Relaxed point defects in YMgKGe2Se6 (P312)

Each is one defect in a periodic cell, named by the atoms that it adds and removes. Nearby atoms may have rearranged, and its site needn't be the most stable one. Unless it was free, the lattice is the bulk crystal's, which may come from another functional.

One interstitial Y atom (Ge10K5Mg5Se30Y6, charge +3), relaxed in r2SCAN+rVV10:
56
Lattice="-3.3667 -5.8313 8.5079 -10.1001 5.8313 0 -10.1001 -5.8313 -8.5079" pbc="T T T"
Se -11.15 -3.984 -5.955
Se -14.599 -2.071 -5.908
Se -14.55 -5.656 -5.825
Se -17.789 0.02 -5.742
Ge -13.534 -0.013 -5.475
Ge -10.001 -5.909 -5.199
Y -10.146 -1.913 -4.257
Y -13.438 -7.737 -4.22
Mg -13.251 -3.864 -4.24
Mg -7.034 -3.718 -4.247
Y -16.783 -1.976 -4.008
Ge -13.493 0.065 -3.043
Ge -16.935 -5.868 -2.808
Ge -10.057 -5.757 -2.822
Se -5.548 -2.096 -2.759
Se -22.47 -4 -2.622
Se -8.863 -0.003 -2.569
Se -12.238 2.014 -2.613
Se -12.381 -1.943 -2.485
Se -19.257 -5.868 -2.41
Se -12.375 -5.805 -2.409
Se -15.667 -7.795 -2.327
Se -8.973 -3.73 -2.347
Se -15.717 -0.023 -2.099
Se -15.853 -3.869 -1.971
Se -19.01 -1.881 -2.017
K -20.686 -4.215 0.019
K -13.205 -4.031 -0.009
K -6.701 -3.306 -0.019
Y -16.873 -1.929 0.004
K -3.322 1.813 0.022
K -9.977 1.971 -0.026
Se -7.871 -5.912 2.011
Se -14.671 -1.851 1.992
Se -17.935 -3.871 2.092
Se -11.348 -7.864 2.344
Se -11.182 -0.033 2.328
Se -11.255 -3.878 2.395
Se -4.543 -3.722 2.401
Se -14.606 -5.805 2.47
Se -7.769 -1.874 2.626
Se -11.102 3.804 2.62
Se -7.947 2.028 2.718
Ge -10.14 -5.909 2.819
Ge -13.487 0.098 2.807
Ge -6.709 0.123 3.322
Y -16.791 -1.97 4.012
Mg -13.391 -4.073 4.209
Y -10.119 -1.995 4.219
Mg -10.199 1.725 4.199
Mg -6.594 -3.692 4.302
Ge -9.983 -5.876 5.198
Ge -13.56 -0.087 5.186
Se -5.732 -5.793 5.782
Se -12.478 -2.072 5.821
Se -8.841 -3.951 5.889

One interstitial Y atom (Ge10K5Mg5Se30Y6, charge +2, atomic moments summing to 0.6 μB), loosely relaxed in r2SCAN+rVV10:
56
Lattice="-3.3667 -5.8313 8.5079 -10.1001 5.8313 0 -10.1001 -5.8313 -8.5079" pbc="T T T"
Se -11.166 -3.988 -5.943
Se -14.609 -2.08 -5.892
Se -14.554 -5.653 -5.826
Se -17.802 0.004 -5.734
Ge -13.55 -0.016 -5.46
Ge -10.011 -5.907 -5.17
Mg -7.004 -3.732 -4.253
Y -10.136 -1.913 -4.253
Y -13.448 -7.745 -4.22
Mg -13.266 -3.864 -4.223
Y -16.789 -1.986 -3.984
Ge -13.489 0.073 -3.034
Ge -16.922 -5.853 -2.798
Ge -10.046 -5.783 -2.784
Se -5.538 -2.079 -2.774
Se -22.469 -3.993 -2.613
Se -8.861 0.016 -2.581
Se -12.233 2.03 -2.621
Se -12.374 -1.938 -2.478
Se -19.253 -5.86 -2.404
Se -12.389 -5.798 -2.422
Se -8.955 -3.731 -2.359
Se -15.678 -7.808 -2.339
Se -15.724 -0.002 -2.122
Se -15.795 -3.865 -1.98
Se -19.01 -1.951 -2.002
K -20.684 -4.217 0.031
K -13.203 -4.042 -0.008
K -6.68 -3.305 -0.027
Y -16.879 -1.909 0.021
K -3.327 1.813 0.018
K -9.979 1.974 -0.024
Se -7.806 -5.883 2.001
Se -14.664 -1.942 1.976
Se -17.994 -3.892 2.144
Se -11.356 -7.88 2.362
Se -11.281 -3.854 2.414
Se -4.564 -3.707 2.423
Se -11.144 -0.011 2.354
Se -14.623 -5.815 2.472
Se -7.783 -1.874 2.615
Se -11.106 3.804 2.629
Ge -13.492 0.078 2.746
Se -7.945 2.029 2.726
Ge -10.124 -5.899 2.764
Ge -6.716 0.112 3.328
Y -16.772 -1.959 3.979
Mg -13.402 -4.053 4.197
Y -10.133 -1.98 4.222
Mg -10.196 1.738 4.221
Mg -6.607 -3.695 4.294
Ge -13.552 -0.07 5.137
Ge -9.986 -5.871 5.154
Se -5.722 -5.79 5.773
Se -12.492 -2.058 5.827
Se -8.849 -3.947 5.878

One interstitial Mg atom (Ge10K5Mg6Se30Y5, charge +2), relaxed in r2SCAN+rVV10:
56
Lattice="-3.3667 -5.8313 8.5079 -10.1001 5.8313 0 -10.1001 -5.8313 -8.5079" pbc="T T T"
Se -11.116 -4.004 -5.99
Se -14.588 -2.108 -5.912
Se -14.538 -5.682 -5.799
Se -17.82 -0.063 -5.774
Ge -13.45 -0.066 -5.555
Ge -10.006 -5.94 -5.196
Mg -13.186 -3.856 -4.298
Y -10.066 -1.932 -4.291
Y -13.436 -7.736 -4.165
Mg -6.843 -3.872 -4.202
Y -16.764 -1.98 -3.96
Ge -13.433 0.069 -3.168
Ge -10.046 -5.782 -2.814
Ge -16.94 -5.8 -2.738
Se -5.543 -2.049 -2.682
Se -8.861 0.059 -2.667
Se -12.163 1.992 -2.69
Se -12.368 -9.815 -2.558
Se -12.345 -1.943 -2.547
Se -19.275 -5.9 -2.412
Se -12.375 -5.753 -2.403
Se -8.919 -3.763 -2.381
Se -15.662 0.133 -2.374
Se -15.665 -7.741 -2.264
Se -19.01 -1.905 -2.023
Se -15.988 -3.795 -1.799
K -20.674 -4.263 0.036
K -13.241 -3.87 -0.047
K -6.683 -3.495 0.01
K -3.352 1.804 0.038
K -9.972 1.927 -0.031
Mg -17.28 -2.241 0.176
Se -7.824 -6.058 1.926
Se -14.657 -1.915 2.114
Se -17.998 -3.941 2.207
Se -14.539 -5.87 2.337
Se -11.179 -3.921 2.32
Se -11.244 -7.938 2.387
Se -11.2 -0.014 2.373
Se -4.557 -3.752 2.486
Se -11.135 3.774 2.641
Se -7.722 -1.874 2.656
Se -7.939 2.019 2.738
Ge -10.055 -5.953 2.788
Ge -13.511 0.045 2.879
Ge -6.694 0.133 3.378
Y -16.796 -1.966 4.045
Mg -13.404 -4.006 4.054
Y -10.121 -2.009 4.18
Mg -10.187 1.752 4.259
Mg -6.567 -3.658 4.397
Ge -9.957 -5.867 5.176
Ge -13.538 -0.085 5.252
Se -5.719 -5.799 5.844
Se -12.448 -2.085 5.831
Se -8.847 -3.924 5.892

One interstitial Ge atom (Ge11K5Mg5Se30Y5, charge +2), relaxed in r2SCAN+rVV10:
56
Lattice="-3.3667 -5.8313 8.5079 -10.1001 5.8313 0 -10.1001 -5.8313 -8.5079" pbc="T T T"
Se -11.289 -3.911 -6.016
Se -14.591 -1.958 -6.04
Se -17.892 0.056 -5.948
Ge -13.396 -0.026 -5.474
Ge -10.095 -5.855 -5.402
Y -13.435 -7.733 -4.301
Y -10.145 -1.988 -4.259
Mg -13.47 -3.894 -4.24
Mg -6.902 -3.875 -4.167
Y -16.838 -1.946 -4.192
Ge -16.824 -5.822 -3.055
Ge -13.476 0.046 -3.092
Ge -10.115 -5.867 -3.032
Se -12.292 -9.741 -2.592
Se -15.668 -7.793 -2.46
Se -19.129 -5.807 -2.52
Se -12.402 -5.812 -2.473
Se -12.399 -1.967 -2.512
Se -5.663 -2.029 -2.506
Se -8.966 0.011 -2.53
Se -15.747 0.116 -2.477
Se -12.196 1.93 -2.486
Se -15.649 -3.868 -2.425
Se -8.996 -3.869 -2.429
Se -19.093 -2.014 -2.395
K -20.389 -4.053 -0.054
K -13.327 -3.918 -0.055
K -16.847 -9.655 -0.006
K -6.808 -3.734 -0.02
K -9.978 1.963 -0.019
Ge -16.881 -1.98 0.93
Se -11.253 -7.927 2.44
Se -7.789 -5.91 2.398
Se -14.501 -5.788 2.429
Se -11.238 -3.918 2.413
Se -17.966 -3.802 2.434
Se -4.599 -3.805 2.408
Se -14.694 -1.982 2.38
Se -11.234 0.003 2.355
Se -7.817 -1.973 2.49
Se -4.434 0.1 2.475
Se -7.904 1.982 2.51
Se -11.159 3.804 2.471
Ge -10.168 -5.936 2.989
Ge -13.502 0.093 2.952
Ge -6.707 0.034 3.085
Mg -13.407 -4.026 4.24
Y -10.103 -1.926 4.188
Mg -10.079 1.93 4.229
Mg -6.635 -3.724 4.303
Y -16.81 -1.949 4.456
Ge -13.488 -0.013 5.329
Ge -10.058 -5.839 5.364
Se -8.888 -3.885 5.923
Se -12.417 -2.037 5.878
Se -5.646 -5.702 5.994

One interstitial Ge atom (Ge11K5Mg5Se30Y5, charge +4), relaxed in r2SCAN+rVV10:
56
Lattice="-3.3667 -5.8313 8.5079 -10.1001 5.8313 0 -10.1001 -5.8313 -8.5079" pbc="T T T"
Se -18.036 -0.036 -6.676
Se -11.257 -3.525 -6.154
Se -14.571 -1.818 -6.138
Ge -10.202 -5.553 -5.784
Ge -13.437 0.124 -5.394
Mg -13.453 -3.732 -4.415
Y -16.789 -1.776 -4.446
Y -10.055 -1.825 -4.156
Mg -6.511 -3.538 -4.041
Mg -20.321 -3.997 -3.864
Ge -10.104 -5.751 -3.381
Ge -16.884 -5.58 -3.204
Ge -13.442 0.071 -3.026
Se -19.115 -1.916 -2.806
Se -12.353 -5.654 -2.736
Se -15.65 -3.683 -2.672
Se -15.756 -7.575 -2.619
Se -8.866 -3.91 -2.587
Se -15.79 0.116 -2.606
Se -12.414 -1.994 -2.482
Se -12.355 -9.424 -2.288
Se -19.054 -5.711 -2.317
Se -9.001 0.198 -2.343
Se -12.23 1.943 -2.274
Se -5.567 -1.857 -2.211
K -16.756 -9.364 -0.038
K -13.667 -3.994 -0.024
K -19.901 -3.332 0.009
K -6.435 -4.113 0.097
K -10.236 -1.564 0.115
Ge -8.987 3.868 0.753
Se -11.246 4.289 1.537
Se -4.432 0.117 2.321
Se -8.074 2.057 2.311
Se -14.52 -5.748 2.521
Se -7.817 -2.023 2.474
Se -11.145 -7.76 2.622
Se -17.96 -3.711 2.61
Se -7.746 -5.739 2.667
Se -4.472 -4.011 2.748
Se -11.277 -3.793 2.683
Se -14.433 -2.02 2.785
Se -11.123 0.218 2.786
Ge -6.716 0.024 2.86
Ge -10.029 -5.76 3.229
Ge -13.357 -0.069 3.481
Y -3.458 -1.859 4.214
Mg -13.562 -4.036 4.346
Mg -6.719 -3.902 4.399
Y -9.976 -1.909 4.404
Y -16.748 -1.89 4.511
Ge -10.071 -5.742 5.598
Ge -13.469 0.174 5.911
Se -8.895 -3.773 6.18
Se -5.671 -5.671 6.299
Se -12.296 -1.781 6.782

One interstitial Ge atom (Ge11K5Mg5Se30Y5, charge -2), relaxed in r2SCAN+rVV10:
56
Lattice="-3.3667 -5.8313 8.5079 -10.1001 5.8313 0 -10.1001 -5.8313 -8.5079" pbc="T T T"
Se -14.483 -2.068 -6.048
Se -11.191 -3.877 -5.906
Se -17.888 0.097 -5.934
Ge -10.063 -5.858 -5.351
Y -16.722 -1.923 -4.271
Mg -20.144 -3.898 -4.219
Mg -13.424 -3.874 -4.242
Mg -6.816 -3.841 -4.028
Y -10.067 -2.027 -3.941
Ge -13.457 0.098 -3.368
Ge -10.057 -5.926 -2.981
Ge -16.787 -5.795 -2.993
Se -15.698 0.094 -2.552
Se -15.555 -3.844 -2.471
Se -12.478 -1.928 -2.513
Se -12.291 1.948 -2.502
Se -15.677 -7.788 -2.387
Se -19.061 -5.752 -2.36
Se -12.344 -5.846 -2.42
Se -19.021 -2.087 -2.441
Se -5.62 -1.95 -2.332
Se -8.97 0.047 -2.314
Se -8.906 -3.997 -2.236
K -13.26 -3.957 0.022
K -20.641 -3.757 -0.031
K -3.208 1.788 -0.009
K -10.031 2.069 -0.005
K -6.589 -3.887 0.08
Ge -16.707 -3.981 1.142
Ge -13.43 -0.04 2.217
Se -14.943 -2.588 2.404
Se -7.827 -5.626 2.541
Se -11.247 -3.841 2.548
Se -4.587 -3.699 2.538
Se -18.614 -3.331 2.484
Se -10.917 0.145 2.548
Se -7.812 2.003 2.506
Se -11.152 3.83 2.517
Se -14.191 -6.138 2.596
Se -7.776 -1.97 2.552
Se -4.392 0.097 2.557
Se -11.305 -7.769 2.718
Ge -16.562 -5.883 2.71
Ge -6.684 0.028 3.136
Ge -10.091 -5.791 3.178
Mg -13.49 -4.038 4.248
Y -16.925 -1.966 4.209
Mg -6.698 -3.836 4.305
Y -3.35 -1.984 4.265
Y -10.087 -1.857 4.288
Ge -13.524 -0.104 4.751
Ge -10.058 -5.77 5.555
Se -5.599 -5.778 5.802
Se -12.47 -2.021 5.784
Se -12.34 1.761 5.782
Se -8.893 -3.799 6.13

One interstitial Ge atom (Ge11K5Mg5Se30Y5, charge +1, atomic moments summing to 0.6 μB), relaxed in r2SCAN+rVV10:
56
Lattice="-3.3667 -5.8313 8.5079 -10.1001 5.8313 0 -10.1001 -5.8313 -8.5079" pbc="T T T"
Se -11.348 -3.922 -6.002
Se -14.6 -1.95 -6.029
Se -17.903 0.024 -5.944
Ge -13.406 -0.005 -5.473
Ge -10.109 -5.838 -5.394
Y -13.439 -7.736 -4.289
Y -10.137 -1.984 -4.252
Mg -20.189 -3.892 -4.243
Mg -13.48 -3.895 -4.235
Mg -6.918 -3.87 -4.155
Y -16.841 -1.952 -4.184
Ge -16.839 -5.834 -3.056
Ge -13.484 0.041 -3.089
Ge -10.118 -5.854 -3.022
Se -5.69 -1.999 -2.613
Se -8.921 -0.003 -2.572
Se -12.295 -9.711 -2.546
Se -15.691 -7.814 -2.475
Se -19.131 -5.805 -2.492
Se -12.409 -5.813 -2.465
Se -12.415 -1.975 -2.502
Se -15.759 0.105 -2.474
Se -12.223 1.93 -2.453
Se -15.65 -3.885 -2.437
Se -9.009 -3.876 -2.38
Se -19.101 -2.012 -2.401
K -20.362 -4.026 -0.018
K -13.342 -3.937 -0.042
K -6.72 -3.687 -0.038
K -9.97 1.906 -0.016
Ge -16.715 -1.919 0.957
Se -7.597 -5.932 2.398
Se -17.925 -3.782 2.4
Se -4.549 -3.813 2.428
Se -14.577 -2.015 2.435
Se -11.192 0.078 2.432
Se -11.339 -8.05 2.482
Se -14.511 -5.785 2.459
Se -11.448 -3.758 2.524
Se -7.836 -1.992 2.475
Se -4.456 0.085 2.481
Se -7.91 1.974 2.523
Se -11.158 3.812 2.487
Ge -10.219 -5.898 2.6
Ge -13.464 0.084 3.014
Ge -6.731 0.009 3.084
Y -10.125 -1.946 4.213
Mg -13.418 -4.012 4.335
Mg -6.637 -3.776 4.265
Y -16.805 -1.933 4.432
Ge -10.08 -5.852 5.038
Ge -13.474 -0.006 5.395
Se -8.881 -3.954 5.809
Se -5.637 -5.712 6.028
Se -12.39 -1.998 6.002
K -6.828 -3.831 8.48

One interstitial Ge atom (Ge11K5Mg5Se30Y5, charge +3, atomic moments summing to 0.7 μB), relaxed in r2SCAN+rVV10:
56
Lattice="-3.3667 -5.8313 8.5079 -10.1001 5.8313 0 -10.1001 -5.8313 -8.5079" pbc="T T T"
Se -18.067 -0.135 -6.555
Se -11.258 -3.635 -6.097
Se -14.55 -1.836 -6.089
Ge -10.15 -5.62 -5.585
Ge -13.455 0.135 -5.37
Mg -13.453 -3.755 -4.362
Y -16.784 -1.793 -4.362
Y -13.49 -7.66 -4.285
Y -10.076 -1.785 -4.185
Mg -20.223 -3.834 -4.121
Mg -6.528 -3.539 -3.994
Ge -10.043 -5.697 -3.194
Ge -16.852 -5.669 -3.124
Ge -13.449 0.115 -3.005
Se -12.33 -5.641 -2.64
Se -15.638 -3.734 -2.621
Se -19.069 -1.873 -2.639
Se -15.711 -7.656 -2.544
Se -8.86 -3.786 -2.481
Se -12.407 -1.951 -2.47
Se -15.784 0.132 -2.54
Se -12.273 -9.503 -2.441
Se -19.089 -5.659 -2.42
Se -8.99 0.208 -2.353
Se -12.267 2.017 -2.283
Se -5.526 -1.799 -2.243
K -16.78 -9.487 -0.018
K -13.666 -3.998 -0.02
K -20.031 -3.52 0.013
K -6.522 -4.013 0.058
K -10.194 -1.638 0.062
Ge -9.016 3.636 0.835
Se -11.196 4 2.224
Se -4.438 0.112 2.359
Se -7.843 -2.013 2.483
Se -11.144 -7.775 2.634
Se -7.769 -5.72 2.608
Se -14.528 -5.649 2.586
Se -4.521 -3.858 2.601
Se -11.29 -3.801 2.611
Se -18.022 -3.731 2.612
Se -14.482 -1.968 2.639
Se -11.141 0.222 2.606
Se -7.987 1.977 2.552
Ge -6.685 -0.04 2.983
Ge -10.048 -5.747 3.197
Ge -13.416 0.043 3.174
Mg -6.736 -3.842 4.342
Mg -13.507 -3.836 4.445
Y -16.758 -1.866 4.418
Y -10.09 -1.852 4.375
Ge -10.065 -5.702 5.57
Ge -13.44 0.168 5.613
Se -5.618 -5.643 6.141
Se -8.893 -3.727 6.122
Se -12.362 -1.831 6.238

One interstitial Ge atom (Ge11K5Mg5Se30Y5, charge -1, atomic moments summing to 0.6 μB), relaxed in r2SCAN+rVV10:
56
Lattice="-3.3667 -5.8313 8.5079 -10.1001 5.8313 0 -10.1001 -5.8313 -8.5079" pbc="T T T"
Se -14.49 -2.093 -6.057
Se -17.877 0.081 -5.974
Se -11.192 -3.875 -5.938
Ge -10.055 -5.852 -5.394
Mg -13.419 -3.886 -4.268
Y -16.737 -1.939 -4.296
Mg -20.16 -3.899 -4.248
Mg -6.81 -3.851 -4.076
Y -10.07 -2.015 -3.981
Ge -13.457 0.08 -3.418
Ge -10.058 -5.924 -3.027
Ge -16.801 -5.793 -3.044
Se -22.42 -3.968 -2.621
Se -15.692 0.089 -2.595
Se -12.27 1.947 -2.586
Se -15.691 -7.796 -2.453
Se -12.354 -5.853 -2.485
Se -15.563 -3.862 -2.497
Se -19.031 -2.086 -2.476
Se -12.478 -1.927 -2.534
Se -19.08 -5.751 -2.413
Se -5.593 -1.967 -2.366
Se -8.913 -3.994 -2.284
Se -8.969 0.045 -2.326
K -16.696 -9.775 0.009
K -13.246 -4.002 -0.005
K -6.627 -3.917 0.032
K -20.553 -3.763 -0.009
K -10.124 2.008 -0.011
Ge -16.658 -3.958 1.131
Se -14.79 -2.34 2.35
Se -4.566 -3.831 2.486
Se -18.541 -3.292 2.473
Se -7.797 -1.985 2.526
Se -11.056 0.075 2.501
Se -4.421 0.056 2.494
Se -7.88 1.977 2.477
Se -11.165 3.825 2.498
Se -14.188 -6.071 2.583
Se -7.813 -5.598 2.571
Se -11.247 -3.844 2.565
Se -11.282 -7.778 2.69
Ge -16.575 -5.896 2.667
Ge -13.466 -0.079 2.764
Ge -6.709 0.022 3.09
Ge -10.087 -5.801 3.186
Mg -13.464 -4.002 4.241
Y -3.364 -1.97 4.218
Y -16.884 -1.932 4.199
Mg -6.725 -3.836 4.325
Y -10.072 -1.899 4.301
Ge -13.509 -0.076 5.179
Ge -10.057 -5.794 5.558
Se -5.642 -5.777 5.949
Se -12.406 -2.028 5.937
Se -8.899 -3.812 6.131

One interstitial Se atom (Ge10K5Mg5Se31Y5, charge +2), relaxed in r2SCAN+rVV10:
56
Lattice="-3.3667 -5.8313 8.5079 -10.1001 5.8313 0 -10.1001 -5.8313 -8.5079" pbc="T T T"
Se -14.591 -1.989 -6.073
Se -11.275 -3.882 -6.025
Se -17.864 0.114 -5.903
Ge -13.34 -0.087 -5.543
Ge -10.09 -5.823 -5.413
Mg -13.467 -3.894 -4.274
Y -16.846 -1.963 -4.217
Y -10.131 -1.996 -4.215
Mg -7.045 -3.861 -3.964
Ge -13.494 0.075 -3.162
Ge -16.849 -5.825 -3.07
Ge -10.149 -5.893 -3.048
Se -12.334 -9.742 -2.634
Se -12.246 1.968 -2.564
Se -15.733 -7.833 -2.53
Se -12.446 -5.852 -2.537
Se -19.144 -5.767 -2.498
Se -12.443 -1.943 -2.533
Se -15.758 0.111 -2.527
Se -15.647 -3.882 -2.438
Se -19.112 -2.031 -2.437
Se -5.642 -2.048 -2.427
Se -9.012 -0.044 -2.4
Se -9.122 -3.891 -2.309
K -13.082 -4.045 -0.052
K -16.804 -9.678 -0.021
K -20.477 -3.939 -0.05
K -6.856 -3.911 0.006
K -10.062 2.003 -0.03
Se -16.031 -2.785 0.777
Se -17.705 -3.816 2.068
Se -4.612 -3.819 2.352
Se -11.181 0.028 2.365
Se -4.466 0.108 2.45
Se -14.426 -5.842 2.452
Se -7.817 -5.786 2.521
Se -7.851 -1.959 2.466
Se -7.923 1.998 2.474
Se -11.167 3.843 2.457
Se -11.142 -7.923 2.598
Se -11.271 -3.925 2.557
Se -14.53 -2.035 2.558
Ge -13.434 0.174 2.947
Ge -10.092 -5.879 3.144
Ge -6.74 0.046 3.065
Mg -6.785 -3.823 4.238
Y -10.087 -1.924 4.243
Y -3.401 -1.916 4.152
Mg -10.082 1.958 4.215
Mg -13.377 -4.083 4.333
Y -16.901 -1.878 4.353
Ge -13.517 -0.039 5.336
Ge -10.095 -5.84 5.505
Se -12.407 -2.019 5.928
Se -5.67 -5.737 5.977
Se -8.942 -3.862 6.051

One interstitial Se atom (Ge10K5Mg5Se31Y5, charge +4), relaxed in r2SCAN+rVV10:
56
Lattice="-3.3667 -5.8313 8.5079 -10.1001 5.8313 0 -10.1001 -5.8313 -8.5079" pbc="T T T"
Se -14.506 -5.671 -5.85
Se -11.247 -4.04 -5.792
Se -14.54 -2.152 -5.779
Se -17.835 0.004 -5.798
Ge -13.642 -0.066 -5.283
Ge -10.002 -5.955 -5.174
Mg -6.915 -3.696 -4.413
Y -13.39 -7.706 -4.163
Y -10.172 -1.987 -4.18
Y -16.83 -2.011 -4.073
Mg -13.415 -3.931 -3.97
Ge -16.884 -5.861 -2.941
Ge -10.001 -5.732 -2.769
Se -5.494 -2.054 -2.8
Ge -13.373 -0.028 -2.813
Se -22.408 -4.038 -2.668
Se -8.776 -0.059 -2.556
Se -19.212 -5.843 -2.539
Se -12.24 2.012 -2.504
Se -15.661 -7.789 -2.353
Se -8.83 -3.746 -2.386
Se -15.739 -3.895 -2.261
Se -12.296 -5.837 -2.248
Se -12.295 -2.013 -2.242
Se -15.7 0.005 -2.126
Se -18.858 -1.768 -1.814
Se -16.937 -1.217 -0.15
K -20.499 -4.202 -0.023
K -6.581 -3.308 -0.046
K -3.249 1.798 0.013
K -9.916 2.013 -0.038
K -13.607 -4.16 0.105
Se -14.848 -1.625 1.765
Se -7.957 -5.943 1.984
Se -11.245 -0.078 2.197
Se -11.456 -7.878 2.307
Se -18.126 -4 2.43
Se -11.389 -3.897 2.365
Se -4.51 -3.635 2.427
Se -7.798 -1.919 2.521
Se -11.111 3.783 2.612
Ge -10.261 -5.92 2.722
Se -14.705 -5.777 2.694
Ge -13.535 0.131 2.736
Se -7.937 1.996 2.65
Ge -6.692 0.06 3.183
Y -16.717 -2.044 3.962
Mg -10.249 1.625 4.029
Y -10.14 -1.984 4.116
Mg -6.546 -3.633 4.294
Mg -13.355 -4.142 4.383
Ge -13.561 -0.087 5.13
Ge -9.913 -5.866 5.169
Se -5.733 -5.805 5.725
Se -8.839 -3.907 5.816
Se -12.456 -2.053 5.793

One interstitial Se atom (Ge10K5Mg5Se31Y5, charge -2), loosely relaxed in r2SCAN+rVV10:
56
Lattice="-3.3667 -5.8313 8.5079 -10.1001 5.8313 0 -10.1001 -5.8313 -8.5079" pbc="T T T"
Se -11.261 -3.879 -6.079
Se -14.622 -2.075 -6.138
Se -17.936 0.096 -6.086
Ge -10.099 -5.835 -5.458
Mg -13.444 -3.879 -4.36
Y -16.836 -1.914 -4.353
Y -13.475 -7.764 -4.212
Mg -6.737 -3.884 -4.182
Y -10.106 -1.962 -4.247
Ge -13.479 -0.01 -3.559
Ge -10.083 -5.844 -3.081
Se -15.537 -3.728 -2.688
Se -12.401 -1.982 -2.66
Se -15.714 0.063 -2.631
Se -12.287 1.88 -2.618
Se -12.245 -9.724 -2.476
Se -19.261 -5.822 -2.538
Ge -16.823 -5.797 -2.477
Se -12.363 -5.771 -2.486
Se -8.915 -3.889 -2.451
Se -19.076 -2.008 -2.503
Se -15.679 -7.933 -2.428
Se -5.62 -1.97 -2.391
Se -9.024 0.027 -2.443
K -13.613 -3.876 -0.064
Se -16.785 -5.104 -0.02
K -19.984 -3.913 0.005
K -6.706 -3.947 0.014
K -3.412 1.848 0.032
K -10.112 1.947 -0.004
Ge -16.835 -5.791 2.417
Se -11.17 -7.847 2.519
Se -14.387 -5.801 2.52
Se -11.3 -3.9 2.475
Se -4.547 -3.872 2.501
Se -14.596 -1.995 2.47
Se -11.202 0.03 2.453
Se -11.212 3.818 2.491
Se -7.806 -5.733 2.562
Se -7.787 -1.999 2.622
Se -4.499 0.007 2.598
Se -7.944 1.872 2.59
Se -18.13 -3.708 2.653
Ge -10.102 -5.835 3.117
Ge -13.479 -0.01 3.065
Ge -6.74 -0.007 3.511
Mg -13.494 -3.91 4.245
Y -10.099 -1.967 4.221
Mg -6.745 -3.853 4.312
Y -16.818 -1.935 4.316
Mg -10.083 1.918 4.251
Ge -13.447 -0.003 5.439
Ge -10.106 -5.825 5.492
Se -12.388 -2.037 6.002
Se -5.622 -5.773 6.068
Se -8.948 -3.856 6.08

One interstitial Se atom (Ge10K5Mg5Se31Y5, charge -4), relaxed in r2SCAN+rVV10:
56
Lattice="-3.3667 -5.8313 8.5079 -10.1001 5.8313 0 -10.1001 -5.8313 -8.5079" pbc="T T T"
Se -11.249 -3.818 -5.974
Se -17.88 0.14 -5.996
Se -14.638 -2.146 -5.852
Ge -10.056 -5.775 -5.423
Mg -13.467 -3.849 -4.217
Y -16.809 -1.91 -4.22
Mg -6.689 -3.825 -4.105
Y -10.094 -1.909 -4.129
Ge -13.454 0.01 -3.448
Ge -10.094 -5.839 -3.042
Se -19.351 -5.728 -2.718
Se -12.221 -9.674 -2.558
Se -15.526 -3.678 -2.578
Ge -16.819 -5.809 -2.466
Se -12.383 -5.783 -2.478
Se -19.132 -2.019 -2.467
Se -12.358 -1.936 -2.48
Se -15.708 0.132 -2.521
Se -12.279 1.935 -2.503
Se -8.912 -3.894 -2.384
Se -5.599 -1.888 -2.296
Se -8.956 0.079 -2.33
K -16.796 -9.269 0.02
Se -16.82 -5.818 0.028
K -19.777 -4.092 0.024
K -13.77 -4.088 0.032
K -6.742 -3.888 0.038
K -10.05 2.033 0
Se -11.224 0.028 2.332
Se -4.504 -3.879 2.363
Se -11.148 3.892 2.424
Ge -16.819 -5.788 2.517
Se -11.271 -3.88 2.471
Se -14.607 -2.009 2.505
Se -7.778 -1.916 2.538
Se -4.464 0.083 2.531
Se -11.165 -7.842 2.6
Se -7.8 -5.711 2.573
Se -7.92 1.954 2.566
Se -14.286 -5.758 2.739
Se -18.135 -3.626 2.755
Ge -13.476 -0.006 3.016
Ge -10.102 -5.816 3.149
Ge -6.699 0.058 3.497
Mg -10.093 1.948 4.138
Mg -6.712 -3.821 4.196
Y -10.068 -1.901 4.169
Y -3.356 -1.9 4.173
Mg -13.476 -3.864 4.347
Y -16.817 -1.916 4.375
Ge -13.443 0.058 5.399
Ge -10.062 -5.751 5.532
Se -5.478 -2.192 5.808
Se -8.887 -3.773 6.04
Se -12.368 -1.98 5.977
Se -5.602 -5.734 6.078

One interstitial Se atom (Ge10K5Mg5Se31Y5, charge +1, atomic moments summing to 0.6 μB), loosely relaxed in r2SCAN+rVV10:
56
Lattice="-3.3667 -5.8313 8.5079 -10.1001 5.8313 0 -10.1001 -5.8313 -8.5079" pbc="T T T"
Se -14.567 -2.041 -6.096
Se -11.264 -3.853 -6.006
Se -17.879 0.144 -5.958
Ge -13.349 -0.14 -5.485
Ge -10.083 -5.804 -5.407
Mg -13.45 -3.922 -4.298
Y -16.835 -1.945 -4.299
Y -10.124 -1.933 -4.193
Mg -6.99 -3.818 -4.027
Ge -16.839 -5.824 -3.083
Ge -13.463 0.038 -3.118
Ge -10.114 -5.856 -3.039
Se -15.753 0.106 -2.57
Se -12.278 -9.71 -2.531
Se -15.721 -7.817 -2.499
Se -19.118 -5.759 -2.479
Se -12.402 -5.811 -2.484
Se -15.615 -3.858 -2.541
Se -19.071 -2.014 -2.493
Se -12.41 -1.972 -2.482
Se -5.597 -2.015 -2.504
Se -12.269 1.98 -2.548
Se -8.999 0.044 -2.443
Se -9.047 -3.859 -2.333
K -16.759 -9.743 -0.009
K -13.403 -3.926 -0.018
K -6.702 -3.882 0.017
K -20.342 -3.826 -0.024
K -10.136 1.975 -0.008
Se -16.734 -3.229 0.444
Se -17.88 -3.948 2.323
Se -4.448 0.037 2.449
Se -7.912 1.965 2.447
Se -14.463 -5.819 2.451
Se -7.821 -5.772 2.492
Se -11.282 -3.877 2.502
Se -4.531 -3.866 2.456
Se -14.541 -2.001 2.454
Se -7.844 -1.997 2.472
Se -11.154 0.041 2.458
Se -11.165 3.857 2.478
Se -11.191 -7.854 2.574
Ge -13.439 0.023 3.028
Ge -10.098 -5.824 3.113
Ge -6.732 0.006 3.053
Mg -6.74 -3.848 4.245
Y -3.361 -1.938 4.227
Mg -10.075 1.953 4.225
Mg -13.421 -3.918 4.273
Y -16.789 -1.853 4.267
Y -10.086 -1.934 4.266
Ge -13.449 -0.01 5.404
Ge -10.076 -5.809 5.474
Se -5.635 -5.755 6.003
Se -12.367 -2.011 6.017
Se -8.897 -3.857 6.059
